Relaxed structures: I41/amd YSi2(103) on P63/mmc Ti3AlC2(0001)

2 cells of YSi2(103) on 9 of Ti3AlC2(0001), with [010] along [5-4-10]; the film is strained by +3.0% and −4.2% in the plane and +0.9% along its normal. The learned potential PET-MAD placed the film on the substrate, for up to three pairs of terminations. DFT then relaxed up to 6 Å on each side of the interface, with the rest of the substrate held and the rest of the film rigid, and the same atoms of each slab alone.

The interface (18 Al, 36 C, 32 Si, 54 Ti and 16 Y atoms), relaxed in r2SCAN+rVV10:
156
Lattice="-1.5335 7.9681 0 -9.2008 0 0 0 0 43.2" pbc="T T F"
Al -7.664 2.654 6.857
Al -4.597 2.654 6.857
Al -1.53 2.654 6.857
Al -9.197 5.311 6.857
Al -6.13 5.311 6.857
Al -3.063 5.311 6.857
Al -10.731 7.967 6.857
Al -7.664 7.967 6.857
Al -4.597 7.967 6.857
Ti -9.202 1.77 9.096
Ti -6.135 1.77 9.096
Ti -3.068 1.77 9.096
Ti -7.669 4.426 9.096
Ti -4.602 4.426 9.096
Ti -1.535 4.426 9.096
Ti -9.202 7.082 9.096
Ti -6.135 7.082 9.096
Ti -3.068 7.082 9.096
C -7.668 0.884 10.185
C -4.601 0.884 10.185
C -1.534 0.884 10.185
C -9.202 3.54 10.185
C -6.135 3.54 10.185
C -3.068 3.54 10.185
C -7.668 6.196 10.185
C -4.601 6.196 10.185
C -1.534 6.196 10.185
Ti -6.136 0 11.465
Ti -3.069 0 11.465
Ti -0.002 0 11.465
Ti -7.669 2.656 11.465
Ti -4.602 2.656 11.465
Ti -1.535 2.656 11.465
Ti -9.203 5.312 11.465
Ti -6.136 5.312 11.465
Ti -3.069 5.312 11.465
C -9.201 1.771 12.754
C -6.134 1.771 12.754
C -3.067 1.771 12.754
C -7.667 4.427 12.754
C -4.6 4.427 12.754
C -1.534 4.427 12.754
C -9.201 7.083 12.754
C -6.134 7.083 12.754
C -3.067 7.083 12.754
Ti -7.667 0.885 13.832
Ti -4.6 0.885 13.832
Ti -1.534 0.885 13.832
Ti -9.201 3.541 13.832
Ti -6.134 3.541 13.832
Ti -3.067 3.541 13.832
Ti -7.667 6.197 13.832
Ti -4.6 6.197 13.832
Ti -1.534 6.197 13.832
Al -6.134 0 16.113
Al -3.067 0 16.113
Al 0 0 16.113
Al -7.667 2.656 16.113
Al -4.6 2.656 16.113
Al -1.534 2.656 16.113
Al -9.201 5.312 16.113
Al -6.134 5.312 16.113
Al -3.067 5.312 16.113
Ti -7.667 0.885 18.393
Ti -4.6 0.885 18.393
Ti -1.534 0.885 18.393
Ti -9.201 3.541 18.393
Ti -6.134 3.541 18.393
Ti -3.067 3.541 18.393
Ti -7.667 6.197 18.393
Ti -4.6 6.197 18.393
Ti -1.534 6.197 18.393
C -9.202 1.769 19.468
C -6.131 1.772 19.468
C -3.068 1.769 19.47
C -7.667 4.425 19.462
C -4.596 4.424 19.47
C -1.537 4.422 19.469
C -9.203 7.08 19.463
C -6.133 7.081 19.462
C -3.066 7.079 19.47
Ti -6.136 0.016 20.743
Ti -9.21 5.31 20.742
Ti -7.67 2.658 20.76
Ti -4.601 2.667 20.767
Ti -1.539 2.652 20.764
Ti -6.132 5.296 20.757
Ti -3.064 5.31 20.782
Ti -4.592 7.959 20.759
Ti -1.534 7.963 20.754
C -7.671 0.911 22.012
C -4.598 0.891 22.044
C -9.217 3.536 22.034
C -7.674 6.18 22
C -4.597 6.201 22.034
C -1.52 6.194 22.049
C -1.542 0.849 22.068
C -3.056 3.539 22.087
C -6.131 3.562 22.071
Ti -9.22 1.734 23.122
Ti -3.069 1.746 23.104
Ti -6.134 1.812 23.143
Ti -7.732 4.421 23.12
Ti -9.168 7.108 23.071
Ti -6.171 7.066 23.052
Ti -1.487 4.44 23.154
Ti -4.594 4.451 23.173
Ti -3.03 7.064 23.184
Si -4.285 2.642 25.072
Si -8.991 5.65 25.136
Si -4.808 6.499 25.07
Si -7.789 1.846 25.18
Si -10.464 7.559 25.344
Si -9.587 3.372 25.436
Y -5.747 0.117 25.996
Y -6.474 4.231 26.057
Y -2.025 1.009 26.476
Y -2.746 4.989 26.468
Si -5.233 6.542 27.339
Si -4.541 2.511 27.366
Si -6.799 2.005 27.94
Si -7.498 6.029 27.987
Si -2.755 2.968 28.746
Y -9.016 3.605 28.822
Si -3.487 6.942 28.761
Y -9.791 7.593 28.83
Si -1.498 1.157 29.458
Si -2.256 5.117 29.465
Y -4.429 0.502 29.595
Y -5.195 4.488 29.59
Si -6.86 2.042 30.314
Si -7.627 6.026 30.314
Si -8.985 1.553 31.077
Si -9.752 5.537 31.077
Si -5.18 2.447 31.843
Y -2.25 3.104 31.786
Si -5.947 6.431 31.843
Y -3.016 7.089 31.786
Si -3.964 0.628 32.561
Y -7.656 3.942 32.604
Si -4.73 4.612 32.561
Y -8.423 7.926 32.604
Si -9.362 1.504 33.344
Si -10.129 5.488 33.344
Si -2.321 1.013 34.126
Si -3.088 4.997 34.126
Y -4.759 2.564 34.916
Y -5.526 6.548 34.916
Si -7.728 1.851 34.987
Si -8.495 5.835 34.987
Y -1.081 3.367 35.521
Y -1.848 7.351 35.521
Si -6.493 0.032 35.849
Si -7.26 4.016 35.849
Si -2.641 0.969 36.384
Si -3.407 4.953 36.384

The strained slab of I41/amd YSi2(103) alone (32 Si and 16 Y atoms), relaxed in r2SCAN+rVV10:
48
Lattice="-1.5335 7.9681 0 -9.2008 0 0 0 0 25.6" pbc="T T F"
Si -3.984 2.646 7.127
Si -4.75 6.63 7.127
Si -9.42 3.554 7.632
Si -10.187 7.538 7.632
Y -5.576 0.226 7.999
Y -6.343 4.21 7.999
Si -8.081 1.761 8.414
Si -8.848 5.745 8.414
Y -1.906 1.047 8.648
Y -2.673 5.031 8.648
Si -4.348 2.58 9.373
Si -5.114 6.565 9.373
Si -6.521 2.106 10.144
Si -7.288 6.09 10.144
Si -2.677 2.992 10.922
Y -8.966 3.636 10.904
Si -3.444 6.976 10.922
Y -9.733 7.62 10.904
Si -1.476 1.17 11.634
Si -2.243 5.154 11.634
Y -4.389 0.519 11.713
Y -5.156 4.503 11.713
Si -6.864 2.045 12.435
Si -7.631 6.029 12.435
Si -8.989 1.556 13.199
Si -9.755 5.54 13.199
Y -2.253 3.108 13.908
Y -3.02 7.092 13.908
Si -5.184 2.451 13.965
Si -5.951 6.435 13.965
Si -3.967 0.631 14.682
Y -7.66 3.945 14.726
Si -4.734 4.615 14.682
Y -8.426 7.929 14.726
Si -9.366 1.508 15.466
Si -10.133 5.492 15.466
Si -2.325 1.016 16.247
Si -3.092 5 16.247
Y -4.763 2.567 17.038
Y -5.53 6.551 17.038
Si -7.732 1.854 17.109
Si -8.499 5.838 17.109
Y -1.085 3.37 17.643
Y -1.852 7.354 17.643
Si -6.497 0.036 17.971
Si -7.264 4.02 17.971
Si -2.644 0.972 18.505
Si -3.411 4.957 18.505
